Relaxed structures: Fd-3m Ge(100) on P63/mmc CuScO2(11-20)

4 cells of Ge(100) on 1 of CuScO2(11-20), with [001] along [1-100]; the film is strained by +0.5% and −1.7% in the plane and +0.6% along its normal. The learned potential PET-MAD placed the film on the substrate, for up to three pairs of terminations. DFT then relaxed up to 6 Å on each side of the interface, with the rest of the substrate held and the rest of the film rigid, and the same atoms of each slab alone.

The slab of P63/mmc CuScO2(11-20) alone (24 Cu, 48 O and 24 Sc atoms), relaxed in r2SCAN+rVV10:
96
Lattice="5.5636 0 0 0 11.3781 0 0 0 30.72" pbc="T T F"
O 1.075 1.029 6.612
O 1.072 4.646 6.621
O 4.488 6.72 6.615
O 4.487 10.335 6.622
Sc 2.779 5.684 6.731
Sc 2.78 11.372 6.731
Cu 1.067 2.837 6.752
Cu 4.499 8.527 6.755
Sc 5.561 5.685 8.045
Sc 5.562 11.375 8.044
O 3.709 1.027 8.16
Cu 3.661 2.841 8.214
O 3.707 4.657 8.166
O 1.852 6.717 8.162
Cu 1.897 8.531 8.215
O 1.853 10.347 8.166
O 0.929 1.013 9.75
Cu 0.94 2.843 9.731
Cu 4.628 8.533 9.731
Sc 2.781 0.001 9.801
O 0.928 4.675 9.753
Sc 2.781 5.688 9.801
O 4.634 6.702 9.751
O 4.635 10.365 9.751
Sc 0 0 11.345
O 3.709 1.02 11.345
Cu 3.709 2.845 11.345
O 3.709 4.669 11.345
Sc 0 5.689 11.345
O 1.855 6.709 11.345
Cu 1.855 8.534 11.345
O 1.855 10.358 11.345
Sc 2.782 0 12.951
O 0.927 1.02 12.951
Cu 0.927 2.845 12.951
O 0.927 4.669 12.951
Sc 2.782 5.689 12.951
O 4.636 6.709 12.951
Cu 4.636 8.534 12.951
O 4.636 10.358 12.951
Sc 0 0 14.557
O 3.709 1.02 14.557
Cu 3.709 2.845 14.557
O 3.709 4.669 14.557
Sc 0 5.689 14.557
O 1.855 6.709 14.557
Cu 1.855 8.534 14.557
O 1.855 10.358 14.557
Sc 2.782 0 16.163
O 0.927 1.02 16.163
Cu 0.927 2.845 16.163
O 0.927 4.669 16.163
Sc 2.782 5.689 16.163
O 4.636 6.709 16.163
Cu 4.636 8.534 16.163
O 4.636 10.358 16.163
Sc 0 0 17.77
O 3.709 1.02 17.77
Cu 3.709 2.845 17.77
O 3.709 4.669 17.77
Sc 0 5.689 17.77
O 1.855 6.709 17.77
Cu 1.855 8.534 17.77
O 1.855 10.358 17.77
Sc 2.782 0 19.394
O 0.929 1.024 19.363
Cu 0.922 2.844 19.368
O 0.929 4.665 19.363
Sc 2.782 5.689 19.394
O 4.636 6.713 19.364
Cu 4.643 8.534 19.369
O 4.636 10.354 19.364
Sc 0.001 0.001 20.92
Sc 0.001 5.689 20.92
O 3.713 1.016 20.98
Cu 3.73 2.844 21.007
O 3.713 4.673 20.98
O 1.852 6.705 20.98
Cu 1.836 8.533 21.007
O 1.852 10.362 20.98
Cu 0.856 2.844 22.481
Cu 4.71 8.533 22.48
O 0.928 1.031 22.552
O 0.928 4.658 22.552
O 4.639 6.72 22.553
O 4.639 10.347 22.552
Sc 2.783 5.689 22.688
Sc 2.783 11.376 22.688
Sc 0.001 0.002 23.985
Cu 3.877 2.844 23.981
Sc 0.001 5.688 23.985
Cu 1.69 8.533 23.981
O 3.863 1.038 24.104
O 3.864 4.65 24.104
O 1.701 6.727 24.104
O 1.7 10.339 24.103
